Relaxed crystal structures

CrTiO4 (I41md), relaxed in r2SCAN+U:
{"group": "I4_1md", "cell": {"a": 6.369, "c": 5.898}, "sites": [["Cr", "4a", 0, 0, 0], ["Ti", "4a", 0, 0, 0.4957], ["O", "8b", 0, 0.2979, 0.0008], ["O", "8b", 0, 0.3043, 0.4962]]}

Cr2SbO6 (P42/mnm), relaxed in r2SCAN+U:
{"group": "P4_2/mnm", "cell": {"a": 4.53, "c": 9.054}, "sites": [["Cr", "4e", 0, 0, 0.3336], ["Sb", "2a", 0, 0, 0], ["O", "4f", 0.3086, 0.3086, 0], ["O", "8j", 0.3026, 0.3026, 0.3314]]}

Cr2SbO6 (C2/m), relaxed in r2SCAN+U:
{"group": "C2/m", "cell": {"a": 8.769, "b": 6.439, "c": 7.079, "beta": 111.3}, "sites": [["Sb", "2a", 0, 0, 0], ["Sb", "2c", 0, 0, 0.5], ["Cr", "4i", 0.3366, 0, 0.3291], ["Cr", "4i", 0.3427, 0, 0.8337], ["O", "4i", 0.1079, 0, 0.7982], ["O", "4i", 0.4324, 0, 0.1293], ["O", "4i", 0.7641, 0, 0.4653], ["O", "4h", 0, 0.3069, 0.5], ["O", "8j", 0.3344, 0.3044, 0.8311]]}

Cr2NbO6 (C2/m), relaxed in r2SCAN+U:
{"group": "C2/m", "cell": {"a": 8.768, "b": 6.492, "c": 7.111, "beta": 112.37}, "sites": [["Nb", "2a", 0, 0, 0], ["Nb", "2c", 0, 0, 0.5], ["Cr", "4i", 0.3387, 0, 0.329], ["Cr", "4i", 0.3409, 0, 0.8301], ["O", "4i", 0.1078, 0, 0.7976], ["O", "4i", 0.4325, 0, 0.1295], ["O", "4i", 0.7649, 0, 0.4703], ["O", "4h", 0, 0.3062, 0.5], ["O", "8j", 0.3351, 0.3021, 0.8331]]}

CrSnO4 (I41md), relaxed in r2SCAN+U:
{"group": "I4_1md", "cell": {"a": 6.487, "c": 6.163}, "sites": [["Cr", "4a", 0, 0, 0], ["Sn", "4a", 0, 0, 0.4974], ["O", "8b", 0, 0.2981, 0.0084], ["O", "8b", 0, 0.309, 0.484]]}

Cr2SbO6 (P42/mnm), relaxed in PBE+U:
{"group": "P4_2/mnm", "cell": {"a": 4.587, "c": 9.171}, "sites": [["Cr", "4e", 0, 0, 0.3336], ["Sb", "2a", 0, 0, 0], ["O", "4f", 0.3098, 0.3098, 0], ["O", "8j", 0.3032, 0.3032, 0.3311]]}

Cr2SbO6 (P21), relaxed in r2SCAN+U:
{"group": "P2_1", "cell": {"a": 5.45, "b": 4.544, "c": 7.532, "beta": 93.3}, "sites": [["Sb", "2a", 0.9114, 0, 0.173], ["Cr", "2a", 0.5816, -0.0034, 0.8279], ["Cr", "2a", 0.2598, 0.0063, 0.4971], ["O", "2a", 0.1171, 0.3079, 0.0658], ["O", "2a", 0.7114, 0.6893, 0.2708], ["O", "2a", 0.7832, 0.3079, 0.7325], ["O", "2a", 0.3844, 0.692, 0.9376], ["O", "2a", 0.4532, 0.3075, 0.3979], ["O", "2a", 0.0466, 0.7002, 0.5959]]}
